Relaxed structures from a DFT study of Te at the Σ9 (221)[1-10] symmetric tilt grain boundary in fcc Cu

They can include metastable forms and reference structures, such as a clean host or a free molecule. Learned potentials proposed many of the starting structures, and made any amorphous part.

A periodic cell (Cu159Te), relaxed in r2SCAN with the first 24 atoms held:
160
Lattice="5.0567 7.5851 0 -5.0567 7.5851 0 0 0 24.3459" pbc="T T T"
Cu 0 0.867 0.545
Cu -2.528 8.452 0.545
Cu 0 8.452 0.545
Cu 2.528 8.452 0.545
Cu -1.264 2.915 1.049
Cu 1.264 2.915 1.049
Cu -1.264 10.5 1.049
Cu 1.264 10.5 1.049
Cu -2.529 5.087 1.557
Cu 0 5.087 1.557
Cu 2.529 5.087 1.557
Cu 0 12.672 1.557
Cu -3.793 8.88 22.789
Cu -1.264 8.88 22.789
Cu 1.264 8.88 22.789
Cu 3.793 8.88 22.789
Cu -2.529 6.708 23.297
Cu 0 6.707 23.297
Cu 2.529 6.708 23.297
Cu 0 14.293 23.297
Cu -1.264 4.66 23.801
Cu 1.264 4.66 23.801
Cu -1.264 12.245 23.801
Cu 1.264 12.245 23.801
Cu -3.789 7.135 2.2
Cu -1.261 7.135 2.198
Cu 1.267 7.136 2.201
Cu 3.796 7.135 2.203
Cu 0.008 1.663 2.849
Cu -2.521 9.25 2.842
Cu 0.007 9.249 2.841
Cu 2.537 9.248 2.848
Cu -1.257 3.793 3.372
Cu 1.27 3.796 3.37
Cu -1.257 11.384 3.368
Cu 1.274 11.38 3.369
Cu -2.519 5.885 3.961
Cu 0.007 5.885 3.962
Cu 2.534 5.89 3.968
Cu 0.011 13.475 3.967
Cu -3.778 7.975 4.593
Cu -1.253 7.97 4.587
Cu 1.273 7.974 4.593
Cu 3.805 7.975 4.601
Cu 0.014 2.51 5.173
Cu -2.515 10.099 5.155
Cu 0.014 10.099 5.153
Cu 2.542 10.096 5.172
Cu -1.249 4.618 5.742
Cu 1.276 4.621 5.739
Cu -1.249 12.212 5.737
Cu 1.282 12.206 5.738
Cu -2.511 6.698 6.355
Cu 0.016 6.699 6.354
Cu 2.542 6.71 6.365
Cu 0.021 14.295 6.365
Cu -3.773 8.807 6.949
Cu -1.245 8.8 6.914
Cu 1.283 8.808 6.947
Cu 3.812 8.808 6.966
Cu 0.016 3.353 7.52
Cu -2.515 10.937 7.492
Cu 0.025 10.935 7.49
Cu 2.552 10.938 7.519
Cu -1.243 5.438 8.142
Cu 1.277 5.449 8.133
Cu -1.242 13.039 8.127
Cu 1.294 13.032 8.131
Cu -2.506 7.514 8.727
Cu 0.023 7.514 8.727
Cu 2.55 7.522 8.761
Cu 0.026 15.106 8.762
Cu -1.238 9.633 9.182
Cu -1.238 2.084 9.292
Cu 1.266 2.079 9.27
Cu 1.315 9.662 9.268
Cu 2.515 4.225 9.84
Cu 0.069 11.808 9.839
Cu -2.489 4.202 9.915
Cu 0.015 4.204 9.915
Cu -3.761 6.237 10.611
Cu -1.237 6.244 10.601
Cu 1.288 6.241 10.61
Cu 3.82 6.263 10.593
Cu -2.543 8.367 11.028
Cu 0.08 8.367 11.027
Cu 0.018 0.826 11.087
Cu 2.579 8.41 11.086
Cu -1.233 2.89 11.63
Cu 1.189 2.898 11.638
Cu 1.4 10.479 11.637
Te -1.235 10.517 11.682
Cu -2.506 6.713 12.727
Cu 0.006 6.714 12.728
Cu 2.533 6.719 12.727
Cu 0.024 14.304 12.727
Cu -1.249 4.656 13.225
Cu 1.255 4.673 13.269
Cu 1.304 12.255 13.267
Cu -1.249 12.326 13.415
Cu 0.004 2.498 13.776
Cu 2.568 10.082 13.776
Cu -2.563 10.116 13.896
Cu 0.076 10.114 13.899
Cu -3.773 8.024 14.417
Cu -1.248 8.027 14.439
Cu 1.276 8.021 14.419
Cu 3.809 8.014 14.417
Cu -2.5 5.921 15.058
Cu 0 5.921 15.059
Cu 2.52 5.93 15.09
Cu 0.04 13.515 15.089
Cu -1.249 3.787 15.593
Cu 1.265 3.798 15.621
Cu 1.294 11.385 15.621
Cu -1.25 11.378 15.676
Cu 0.012 1.684 16.185
Cu -2.514 9.268 16.22
Cu 0.012 9.267 16.221
Cu 2.542 9.268 16.186
Cu -3.776 7.183 16.828
Cu -1.253 7.178 16.836
Cu 1.271 7.182 16.829
Cu 3.804 7.184 16.83
Cu -2.515 5.061 17.398
Cu 0.01 5.06 17.398
Cu 2.536 5.063 17.419
Cu 0.016 12.648 17.419
Cu -1.254 2.943 17.965
Cu 1.273 2.944 17.98
Cu -1.254 10.529 18.008
Cu 1.276 10.53 17.98
Cu 0.01 0.86 18.594
Cu -2.52 8.44 18.605
Cu 0.008 8.44 18.604
Cu 2.535 8.444 18.596
Cu -3.783 6.337 19.185
Cu -1.256 6.33 19.184
Cu 1.272 6.336 19.185
Cu 3.801 6.339 19.184
Cu -2.52 4.202 19.745
Cu 0.006 4.202 19.746
Cu 2.533 4.205 19.756
Cu 0.009 11.79 19.757
Cu -1.259 2.112 20.37
Cu 1.269 2.113 20.378
Cu -1.26 9.696 20.386
Cu 1.269 9.698 20.378
Cu 0.005 0.022 20.975
Cu -2.523 7.605 20.976
Cu 0.005 7.604 20.976
Cu 2.534 7.606 20.976
Cu -1.26 5.466 21.499
Cu 1.267 5.468 21.499
Cu -1.26 13.055 21.5
Cu 1.27 13.053 21.5
Cu 0 3.348 22.142
Cu -2.528 10.935 22.146
Cu 0.002 10.935 22.146
Cu 2.53 10.934 22.142

A periodic cell (Cu159Te), relaxed in r2SCAN with the first 24 atoms held:
160
Lattice="5.0567 7.5851 0 -5.0567 7.5851 0 0 0 24.3459" pbc="T T T"
Cu 0 0.867 0.545
Cu -2.528 8.452 0.545
Cu 0 8.452 0.545
Cu 2.528 8.452 0.545
Cu -1.264 2.915 1.049
Cu 1.264 2.915 1.049
Cu -1.264 10.5 1.049
Cu 1.264 10.5 1.049
Cu -2.529 5.087 1.557
Cu 0 5.087 1.557
Cu 2.529 5.087 1.557
Cu 0 12.672 1.557
Cu -3.793 8.88 22.789
Cu -1.264 8.88 22.789
Cu 1.264 8.88 22.789
Cu 3.793 8.88 22.789
Cu -2.529 6.708 23.297
Cu 0 6.707 23.297
Cu 2.529 6.708 23.297
Cu 0 14.293 23.297
Cu -1.264 4.66 23.801
Cu 1.264 4.66 23.801
Cu -1.264 12.245 23.801
Cu 1.264 12.245 23.801
Cu -3.789 7.135 2.202
Cu -1.261 7.133 2.203
Cu 1.266 7.136 2.203
Cu 3.795 7.138 2.202
Cu -2.521 9.248 2.844
Cu 0.006 9.248 2.844
Cu 0.008 1.666 2.851
Cu 2.533 9.251 2.852
Cu -1.258 3.796 3.379
Cu 1.271 3.797 3.372
Cu -1.258 11.38 3.368
Cu 1.27 11.381 3.372
Cu -2.52 5.886 3.972
Cu 0.008 5.886 3.973
Cu 2.537 5.891 3.965
Cu 0.008 13.476 3.964
Cu -3.779 7.975 4.598
Cu -1.254 7.972 4.595
Cu 1.273 7.975 4.599
Cu 3.803 7.981 4.6
Cu 0.013 2.517 5.178
Cu -2.517 10.091 5.162
Cu 0.012 10.092 5.161
Cu 2.539 10.101 5.178
Cu 1.277 4.621 5.745
Cu -1.25 12.2 5.722
Cu 1.28 12.206 5.745
Cu -1.25 4.623 5.761
Cu -2.508 6.709 6.374
Cu 0.013 6.708 6.375
Cu 2.538 6.712 6.361
Cu 0.022 14.297 6.36
Cu -3.773 8.813 6.954
Cu -1.248 8.802 6.951
Cu 1.278 8.813 6.953
Cu 3.81 8.817 6.961
Cu 0.015 3.354 7.534
Cu -2.512 10.922 7.497
Cu 0.018 10.92 7.497
Cu 2.547 10.938 7.533
Cu 1.268 5.45 8.142
Cu -1.243 13.011 8.062
Cu 1.302 13.033 8.139
Cu -1.244 5.452 8.164
Cu -5.015 7.56 8.738
Cu 2.531 7.56 8.737
Cu -2.502 7.536 8.771
Cu 0.016 7.538 8.77
Cu -1.241 2.093 9.312
Cu 1.279 2.072 9.296
Cu -1.243 9.653 9.284
Cu 1.295 9.657 9.296
Cu 2.509 4.115 9.844
Cu 0.069 11.699 9.842
Cu -2.493 4.205 9.922
Cu 0.015 4.208 9.923
Cu -3.672 6.267 10.63
Cu -1.239 6.267 10.632
Cu 1.195 6.271 10.632
Te 3.817 6.168 10.731
Cu -2.489 8.464 11.121
Cu 0.018 8.466 11.12
Cu 0.076 0.933 11.176
Cu 2.511 8.52 11.175
Cu -1.236 2.953 11.631
Cu 1.303 2.958 11.634
Cu -1.237 10.511 11.637
Cu 1.279 10.543 11.635
Cu -2.485 6.748 12.756
Cu -0.002 6.75 12.756
Cu 2.474 6.774 12.841
Cu 0.097 14.357 12.841
Cu -1.241 4.677 13.247
Cu 1.264 4.672 13.271
Cu -1.241 12.253 13.321
Cu 1.309 12.255 13.274
Cu 0.023 2.478 13.727
Cu 2.553 10.062 13.728
Cu -2.504 10.1 13.751
Cu 0.022 10.099 13.752
Cu -1.244 8.053 14.44
Cu 3.814 8.04 14.464
Cu -3.75 8.056 14.458
Cu 1.265 8.056 14.461
Cu -2.505 5.921 15.063
Cu 0.013 5.921 15.063
Cu 2.54 5.914 15.097
Cu 0.025 13.498 15.098
Cu -1.247 3.77 15.565
Cu 1.276 3.771 15.584
Cu -1.247 11.359 15.612
Cu 1.287 11.355 15.587
Cu 0.018 1.695 16.203
Cu -2.509 9.282 16.207
Cu 0.015 9.281 16.207
Cu 2.545 9.28 16.203
Cu -3.774 7.184 16.834
Cu -1.25 7.183 16.824
Cu 1.275 7.183 16.835
Cu 3.807 7.183 16.841
Cu -2.514 5.049 17.383
Cu 0.013 5.048 17.381
Cu 2.539 5.048 17.401
Cu 0.016 12.633 17.401
Cu -1.252 2.947 17.97
Cu 1.276 2.946 17.978
Cu -1.251 10.529 17.985
Cu 1.278 10.531 17.979
Cu 0.012 0.859 18.601
Cu -2.516 8.442 18.601
Cu 0.01 8.441 18.601
Cu 2.539 8.444 18.601
Cu -3.782 6.33 19.177
Cu -1.254 6.329 19.17
Cu 1.272 6.33 19.176
Cu 3.802 6.331 19.18
Cu -2.519 4.203 19.742
Cu 0.009 4.204 19.742
Cu 0.009 11.789 19.75
Cu 2.537 4.204 19.75
Cu -1.258 2.114 20.373
Cu 1.271 2.113 20.376
Cu -1.258 9.697 20.379
Cu 1.271 9.698 20.375
Cu 0.006 0.019 20.973
Cu -2.523 7.603 20.972
Cu 0.005 7.603 20.972
Cu 2.533 7.605 20.973
Cu -1.26 5.468 21.495
Cu 1.268 5.468 21.497
Cu -1.259 13.055 21.499
Cu 1.27 13.052 21.498
Cu 0.002 3.35 22.14
Cu -2.527 10.935 22.143
Cu 0.002 10.935 22.142
Cu 2.531 10.935 22.14

A periodic cell (Cu159Te), relaxed in r2SCAN with the first 24 atoms held:
160
Lattice="5.0567 7.5851 0 -5.0567 7.5851 0 0 0 24.3459" pbc="T T T"
Cu 0 0.867 0.545
Cu -2.528 8.452 0.545
Cu 0 8.452 0.545
Cu 2.528 8.452 0.545
Cu -1.264 2.915 1.049
Cu 1.264 2.915 1.049
Cu -1.264 10.5 1.049
Cu 1.264 10.5 1.049
Cu -2.529 5.087 1.557
Cu 0 5.087 1.557
Cu 2.529 5.087 1.557
Cu 0 12.672 1.557
Cu -3.793 8.88 22.789
Cu -1.264 8.88 22.789
Cu 1.264 8.88 22.789
Cu 3.793 8.88 22.789
Cu -2.529 6.708 23.297
Cu 0 6.707 23.297
Cu 2.529 6.708 23.297
Cu 0 14.293 23.297
Cu -1.264 4.66 23.801
Cu 1.264 4.66 23.801
Cu -1.264 12.245 23.801
Cu 1.264 12.245 23.801
Cu -3.79 7.141 2.205
Cu -1.262 7.14 2.204
Cu 1.267 7.139 2.204
Cu 3.795 7.139 2.204
Cu 0.005 1.671 2.848
Cu -2.522 9.258 2.849
Cu 0.009 9.256 2.848
Cu 2.536 9.254 2.849
Cu -1.259 3.805 3.373
Cu 1.269 3.806 3.376
Cu -1.256 11.39 3.376
Cu 1.272 11.39 3.372
Cu -2.521 5.898 3.969
Cu 0.006 5.899 3.969
Cu 2.536 5.899 3.971
Cu 0.008 13.485 3.97
Cu -3.781 7.991 4.599
Cu -1.253 7.99 4.598
Cu 1.276 7.987 4.602
Cu 3.804 7.987 4.604
Cu 0.01 2.527 5.171
Cu -2.517 10.114 5.175
Cu 0.014 10.112 5.17
Cu 2.54 10.112 5.171
Cu -1.251 4.64 5.744
Cu 1.279 4.641 5.748
Cu -1.252 12.226 5.748
Cu 1.276 12.224 5.743
Cu -2.511 6.73 6.36
Cu 0.017 6.728 6.368
Cu 2.545 6.728 6.377
Cu 0.016 14.313 6.369
Cu -3.783 8.828 6.959
Cu -1.241 8.828 6.958
Cu 1.284 8.828 6.963
Cu 3.807 8.828 6.964
Cu 0.011 3.379 7.508
Cu -2.512 10.956 7.522
Cu 0.023 10.963 7.508
Cu 2.545 10.961 7.51
Cu -1.247 5.48 8.136
Cu 1.286 5.473 8.142
Cu -1.246 13.059 8.143
Cu 1.287 13.066 8.135
Cu -2.507 7.55 8.736
Cu 0.04 7.545 8.77
Cu 2.55 7.549 8.778
Cu 0.004 15.132 8.773
Cu -1.256 2.112 9.283
Cu 1.246 2.135 9.267
Cu -1.2 9.717 9.265
Cu 1.301 9.695 9.283
Cu -2.504 4.225 9.883
Cu 0.014 4.231 9.874
Cu 2.554 4.248 9.896
Cu 0.037 11.814 9.872
Cu -3.802 6.198 10.61
Cu -1.204 6.198 10.607
Cu 1.296 6.26 10.613
Cu 3.813 6.261 10.614
Cu -0.077 0.884 11.131
Cu 0.136 8.464 11.133
Cu 2.558 8.461 11.115
Te -2.501 8.502 11.282
Cu -1.265 2.966 11.605
Cu 1.206 3.091 11.634
Cu 1.319 10.549 11.604
Cu -1.151 10.676 11.632
Cu 0.034 6.677 12.736
Cu 2.546 6.724 12.725
Cu 0.002 14.267 12.734
Cu -2.508 6.55 12.79
Cu -1.211 4.61 13.289
Cu 1.306 4.682 13.321
Cu 1.248 12.196 13.283
Cu -1.266 12.268 13.318
Cu 2.55 10.047 13.734
Cu 0.018 2.477 13.754
Cu -2.507 10.107 13.787
Cu 0.027 10.061 13.754
Cu -3.771 7.995 14.436
Cu -1.249 7.994 14.437
Cu 1.275 8.008 14.41
Cu 3.819 8.007 14.41
Cu -2.511 5.87 15.091
Cu 0.008 5.901 15.076
Cu 2.546 5.924 15.084
Cu 0.026 13.487 15.074
Cu -1.251 3.742 15.603
Cu 1.275 3.761 15.604
Cu -1.241 11.346 15.603
Cu 1.285 11.329 15.601
Cu 0.018 1.661 16.185
Cu 0.012 9.247 16.185
Cu 2.544 9.24 16.178
Cu -2.514 9.255 16.188
Cu -3.775 7.161 16.834
Cu -1.256 7.161 16.834
Cu 1.273 7.166 16.828
Cu 3.81 7.166 16.828
Cu -2.517 5.03 17.403
Cu 0.009 5.034 17.393
Cu 2.541 5.035 17.394
Cu 0.016 12.62 17.392
Cu -1.253 2.918 17.969
Cu 1.275 2.926 17.972
Cu -1.252 10.512 17.972
Cu 1.276 10.504 17.968
Cu 0.012 0.842 18.596
Cu -2.518 8.431 18.596
Cu 0.008 8.426 18.596
Cu 2.538 8.425 18.595
Cu -3.784 6.319 19.181
Cu -1.254 6.319 19.18
Cu 1.274 6.317 19.175
Cu 3.803 6.318 19.175
Cu -2.52 4.188 19.744
Cu 0.007 4.191 19.742
Cu 2.537 4.19 19.745
Cu 0.01 11.776 19.742
Cu -1.258 2.101 20.372
Cu 1.27 2.105 20.374
Cu -1.258 9.689 20.375
Cu 1.27 9.687 20.372
Cu 0.006 0.012 20.973
Cu -2.523 7.598 20.972
Cu 0.007 7.597 20.973
Cu 2.534 7.596 20.972
Cu -1.26 5.461 21.497
Cu 1.268 5.461 21.496
Cu -1.258 13.047 21.495
Cu 1.269 13.047 21.498
Cu 0.001 3.346 22.139
Cu -2.526 10.932 22.142
Cu 0.003 10.931 22.14
Cu 2.53 10.93 22.141

A periodic cell (Cu159Te), relaxed in r2SCAN with the first 24 atoms held:
160
Lattice="5.0567 7.5851 0 -5.0567 7.5851 0 0 0 24.3459" pbc="T T T"
Cu 0 0.867 0.545
Cu -2.528 8.452 0.545
Cu 0 8.452 0.545
Cu 2.528 8.452 0.545
Cu -1.264 2.915 1.049
Cu 1.264 2.915 1.049
Cu -1.264 10.5 1.049
Cu 1.264 10.5 1.049
Cu -2.529 5.087 1.557
Cu 0 5.087 1.557
Cu 2.529 5.087 1.557
Cu 0 12.672 1.557
Cu -3.793 8.88 22.789
Cu -1.264 8.88 22.789
Cu 1.264 8.88 22.789
Cu 3.793 8.88 22.789
Cu -2.529 6.708 23.297
Cu 0 6.707 23.297
Cu 2.529 6.708 23.297
Cu 0 14.293 23.297
Cu -1.264 4.66 23.801
Cu 1.264 4.66 23.801
Cu -1.264 12.245 23.801
Cu 1.264 12.245 23.801
Cu -3.789 7.138 2.205
Cu -1.262 7.138 2.206
Cu 1.266 7.14 2.208
Cu 3.796 7.14 2.207
Cu 0.008 1.671 2.849
Cu -2.523 9.255 2.848
Cu 0.004 9.256 2.848
Cu 2.535 9.257 2.853
Cu -1.257 3.803 3.38
Cu 1.273 3.806 3.373
Cu -1.258 11.39 3.371
Cu 1.272 11.388 3.379
Cu -2.521 5.895 3.975
Cu 0.006 5.895 3.974
Cu 2.537 5.899 3.971
Cu 0.01 13.48 3.973
Cu -3.779 7.985 4.6
Cu -1.256 7.985 4.6
Cu 1.274 7.99 4.601
Cu 3.805 7.99 4.602
Cu 0.014 2.527 5.173
Cu -2.514 10.112 5.167
Cu 0.014 10.112 5.172
Cu 2.542 10.114 5.186
Cu 1.273 4.633 5.747
Cu -1.245 12.217 5.747
Cu -1.255 4.635 5.764
Cu 1.282 12.219 5.764
Cu -2.513 6.72 6.378
Cu 0.004 6.732 6.363
Cu 2.545 6.729 6.362
Cu 0.028 14.317 6.362
Cu -3.772 8.833 6.955
Cu -1.248 8.832 6.954
Cu 1.281 8.831 6.963
Cu 3.812 8.832 6.963
Cu 0.001 3.362 7.533
Cu -2.51 10.942 7.506
Cu 0.037 10.944 7.532
Cu 2.547 10.95 7.552
Cu 1.245 5.499 8.1
Cu -1.202 13.083 8.099
Cu -1.253 5.463 8.169
Cu 1.296 13.045 8.17
Cu -5.024 7.556 8.753
Cu -2.507 7.551 8.76
Cu 0.013 7.557 8.754
Cu 2.552 7.586 8.751
Cu 1.254 2.042 9.302
Cu -1.244 2.098 9.32
Cu -1.208 9.626 9.301
Cu 1.292 9.681 9.32
Cu -2.502 4.213 9.971
Cu -0.06 4.219 9.969
Cu 0.112 11.799 9.971
Te 2.554 4.272 10.073
Cu -3.749 6.281 10.612
Cu -1.253 6.285 10.613
Cu 1.236 6.4 10.609
Cu 3.876 6.399 10.607
Cu 0.03 0.844 11.13
Cu -2.498 8.409 11.121
Cu 0.033 8.431 11.131
Cu 2.562 8.451 11.142
Cu 1.236 2.806 11.743
Cu -1.246 2.886 11.664
Cu -1.176 10.395 11.742
Cu 1.308 10.47 11.664
Cu -2.51 6.688 12.738
Cu 0.014 6.687 12.741
Cu 2.548 6.698 12.741
Cu 0.024 14.27 12.739
Cu -1.245 4.644 13.245
Cu 1.283 12.228 13.246
Cu 1.276 4.639 13.3
Cu -1.238 12.222 13.302
Cu 0.003 2.484 13.803
Cu -2.505 10.076 13.81
Cu 0.042 10.067 13.803
Cu 2.552 10.061 13.77
Cu -3.772 8.011 14.411
Cu -1.246 8.009 14.414
Cu 1.282 8.002 14.417
Cu 3.815 8.003 14.415
Cu -2.512 5.895 15.052
Cu 0.011 5.898 15.064
Cu 2.546 5.897 15.064
Cu 0.024 13.483 15.064
Cu -1.251 3.766 15.594
Cu 1.278 3.761 15.616
Cu -1.244 11.346 15.617
Cu 1.286 11.351 15.595
Cu 0.015 1.665 16.194
Cu -2.513 9.249 16.2
Cu 0.016 9.249 16.195
Cu 2.545 9.25 16.184
Cu -3.778 7.162 16.816
Cu -1.253 7.162 16.817
Cu 1.278 7.162 16.819
Cu 3.806 7.162 16.818
Cu -2.516 5.04 17.39
Cu 0.011 5.039 17.393
Cu 2.541 5.039 17.395
Cu 0.015 12.624 17.394
Cu -1.253 2.929 17.968
Cu 1.275 2.929 17.978
Cu -1.252 10.513 17.979
Cu 1.278 10.514 17.969
Cu 0.01 0.842 18.591
Cu -2.519 8.426 18.595
Cu 0.009 8.427 18.591
Cu 2.538 8.429 18.59
Cu -3.783 6.321 19.173
Cu -1.254 6.321 19.172
Cu 1.274 6.322 19.173
Cu 3.802 6.322 19.174
Cu -2.52 4.194 19.742
Cu 0.007 4.194 19.743
Cu 2.537 4.195 19.746
Cu 0.009 11.779 19.743
Cu -1.258 2.104 20.369
Cu 1.268 2.104 20.372
Cu -1.258 9.688 20.373
Cu 1.269 9.688 20.37
Cu 0.005 0.013 20.97
Cu -2.523 7.597 20.971
Cu 0.005 7.598 20.97
Cu 2.534 7.599 20.97
Cu -1.26 5.464 21.495
Cu 1.268 5.464 21.495
Cu -1.26 13.048 21.496
Cu 1.268 13.049 21.495
Cu 0.001 3.347 22.14
Cu -2.527 10.932 22.139
Cu 0.002 10.932 22.139
Cu 2.53 10.931 22.138

A periodic cell (Cu159Te), relaxed in r2SCAN with the first 24 atoms held:
160
Lattice="5.0567 7.5851 0 -5.0567 7.5851 0 0 0 24.3459" pbc="T T T"
Cu 0 0.867 0.545
Cu -2.528 8.452 0.545
Cu 0 8.452 0.545
Cu 2.528 8.452 0.545
Cu -1.264 2.915 1.049
Cu 1.264 2.915 1.049
Cu -1.264 10.5 1.049
Cu 1.264 10.5 1.049
Cu -2.529 5.087 1.557
Cu 0 5.087 1.557
Cu 2.529 5.087 1.557
Cu 0 12.672 1.557
Cu -3.793 8.88 22.789
Cu -1.264 8.88 22.789
Cu 1.264 8.88 22.789
Cu 3.793 8.88 22.789
Cu -2.529 6.708 23.297
Cu 0 6.707 23.297
Cu 2.529 6.708 23.297
Cu 0 14.293 23.297
Cu -1.264 4.66 23.801
Cu 1.264 4.66 23.801
Cu -1.264 12.245 23.801
Cu 1.264 12.245 23.801
Cu -3.788 7.135 2.208
Cu -1.261 7.134 2.209
Cu 1.268 7.139 2.207
Cu 3.796 7.138 2.204
Cu 0.01 1.664 2.849
Cu -2.522 9.249 2.848
Cu 0.005 9.249 2.85
Cu 2.535 9.254 2.851
Cu -1.257 3.799 3.379
Cu 1.272 3.795 3.373
Cu -1.257 11.38 3.373
Cu 1.272 11.384 3.379
Cu -2.519 5.89 3.984
Cu 0.008 5.888 3.973
Cu 2.538 5.884 3.958
Cu 0.01 13.473 3.972
Cu -3.777 7.976 4.609
Cu -1.256 7.976 4.61
Cu 1.271 7.978 4.603
Cu 3.809 7.977 4.601
Cu 0.021 2.521 5.169
Cu -2.516 10.095 5.172
Cu 0.006 10.107 5.169
Cu 2.542 10.104 5.18
Cu 1.277 4.619 5.745
Cu -1.246 12.203 5.744
Cu -1.25 4.626 5.763
Cu 1.281 12.21 5.762
Cu 2.547 6.69 6.322
Cu -2.51 6.709 6.395
Cu -0.001 6.709 6.378
Cu 0.038 14.291 6.375
Cu 3.849 8.849 6.936
Cu 1.248 8.851 6.937
Cu -3.764 8.813 6.971
Cu -1.254 8.816 6.971
Cu 0.018 3.351 7.532
Cu -2.51 10.933 7.521
Cu 0.022 10.937 7.531
Cu 2.549 10.959 7.546
Cu 1.245 5.389 8.137
Cu -1.199 12.973 8.137
Cu -1.252 5.451 8.179
Cu 1.298 13.034 8.178
Cu -4.943 7.53 8.819
Cu -2.505 7.536 8.803
Cu -0.068 7.537 8.819
Te 2.55 7.529 8.917
Cu 1.295 2.095 9.311
Cu -1.244 9.684 9.312
Cu -1.2 2.169 9.36
Cu 1.25 9.758 9.36
Cu 0.027 4.224 9.937
Cu 2.557 4.184 9.921
Cu 0.031 11.811 9.94
Cu -2.498 4.239 9.961
Cu -3.759 6.265 10.672
Cu -1.24 6.267 10.672
Cu 1.256 6.142 10.816
Cu 3.853 6.144 10.814
Cu -2.491 8.464 11.128
Cu 0.05 0.889 11.181
Cu 0.024 8.476 11.184
Cu 2.567 8.542 11.445
Cu 1.306 2.944 11.629
Cu -1.237 10.531 11.63
Cu -1.207 2.995 11.659
Cu 1.278 10.579 11.659
Cu 2.547 6.681 12.829
Cu -2.51 6.756 12.762
Cu -0.002 6.751 12.79
Cu 0.038 14.337 12.79
Cu 1.262 4.669 13.245
Cu -1.227 12.254 13.248
Cu -1.256 4.701 13.275
Cu 1.291 12.286 13.276
Cu 0.026 2.503 13.749
Cu -2.504 10.087 13.742
Cu 2.553 10.094 13.742
Cu 0.023 10.09 13.75
Cu -3.77 8.047 14.443
Cu -1.247 8.047 14.444
Cu 1.287 8.046 14.431
Cu 3.809 8.045 14.431
Cu -2.511 5.929 15.074
Cu 0.021 5.919 15.077
Cu 2.545 5.896 15.095
Cu 0.012 13.503 15.078
Cu -1.249 3.779 15.582
Cu 1.28 3.774 15.579
Cu -1.247 11.358 15.58
Cu 1.283 11.365 15.584
Cu 0.014 1.693 16.194
Cu -2.512 9.279 16.198
Cu 0.02 9.278 16.193
Cu 2.545 9.28 16.192
Cu -3.78 7.185 16.828
Cu -1.25 7.185 16.828
Cu 1.279 7.186 16.825
Cu 3.804 7.185 16.825
Cu 2.541 5.046 17.401
Cu -2.515 5.053 17.388
Cu 0.013 5.051 17.389
Cu 0.012 12.635 17.39
Cu -1.252 2.946 17.97
Cu 1.276 2.945 17.97
Cu -1.25 10.53 17.97
Cu 1.278 10.532 17.97
Cu 0.01 0.859 18.595
Cu -2.518 8.443 18.597
Cu 0.011 8.444 18.594
Cu 2.539 8.445 18.595
Cu -3.783 6.332 19.173
Cu -1.254 6.332 19.172
Cu 1.273 6.334 19.173
Cu 3.803 6.333 19.173
Cu -2.519 4.205 19.741
Cu 0.009 4.204 19.743
Cu 2.537 4.201 19.747
Cu 0.009 11.789 19.743
Cu -1.258 2.113 20.372
Cu 1.269 2.113 20.372
Cu -1.258 9.698 20.372
Cu 1.27 9.699 20.371
Cu 0.006 0.019 20.972
Cu -2.523 7.605 20.971
Cu 0.005 7.605 20.972
Cu 2.533 7.605 20.971
Cu -1.26 5.469 21.495
Cu 1.269 5.469 21.495
Cu -1.259 13.054 21.495
Cu 1.269 13.053 21.495
Cu 0.002 3.349 22.141
Cu -2.526 10.934 22.142
Cu 0.002 10.934 22.14
Cu 2.531 10.935 22.138
